Relaxed structures from a DFT study of anatase TiO2 with 1 Sn for Ti in 8 formula units; (001) film at -2% biaxial strain

They can include metastable forms, forms that only their symmetry keeps from distorting, and reference structures, such as a clean host or a free molecule. Many lattices were held, and may come from another functional. Learned potentials proposed many of the starting structures, and made any amorphous part.

A crystal, started in the anatase structure (SnTi7O16), relaxed in PBEsol while clamped as a (001) film:
{"group": "P-42m", "cell": {"a": 5.249, "c": 10.056}, "sites": [["O", "2g", 0, 0, 0.2096], ["O", "2h", 0.5, 0.5, 0.2072], ["O", "4m", 0, 0.5, 0.3013], ["O", "4n", 0.2503, 0.2503, 0.4553], ["O", "4n", 0.2584, 0.2584, 0.0562], ["Sn", "1a", 0, 0, 0], ["Ti", "1d", 0.5, 0.5, 0], ["Ti", "2f", 0, 0.5, 0.5], ["Ti", "4n", 0.2528, 0.2528, 0.2567]]}

A crystal, started in the anatase structure (SnTi7O16), relaxed in r2SCAN+rVV10 while clamped as a (001) film:
{"group": "P-42m", "cell": {"a": 5.256, "c": 9.999}, "sites": [["O", "2g", 0, 0, 0.21], ["O", "2h", 0.5, 0.5, 0.2078], ["O", "4m", 0, 0.5, 0.3002], ["O", "4n", 0.2504, 0.2504, 0.4559], ["O", "4n", 0.2577, 0.2577, 0.0545], ["Sn", "1a", 0, 0, 0], ["Ti", "1d", 0.5, 0.5, 0], ["Ti", "2f", 0, 0.5, 0.5], ["Ti", "4n", 0.2526, 0.2526, 0.2561]]}

A crystal, started in the anatase structure (SnTi7O16), relaxed in LDA while clamped as a (001) film:
{"group": "P-42m", "cell": {"a": 5.209, "c": 9.975}, "sites": [["O", "2g", 0, 0, 0.21], ["O", "2h", 0.5, 0.5, 0.207], ["O", "4m", 0, 0.5, 0.3012], ["O", "4n", 0.2504, 0.2504, 0.4555], ["O", "4n", 0.2582, 0.2582, 0.0561], ["Sn", "1a", 0, 0, 0], ["Ti", "1d", 0.5, 0.5, 0], ["Ti", "2f", 0, 0.5, 0.5], ["Ti", "4n", 0.2527, 0.2527, 0.2567]]}
